Relaxed crystal structures

TiBi (P4/nmm), relaxed in r2SCAN+rVV10:
{"group": "P4/nmm", "origin": 2, "cell": {"a": 3.527, "c": 7.797}, "sites": [["Ti", "2c", 0.25, 0.25, 0.0919], ["Bi", "2c", 0.25, 0.25, 0.7103]]}
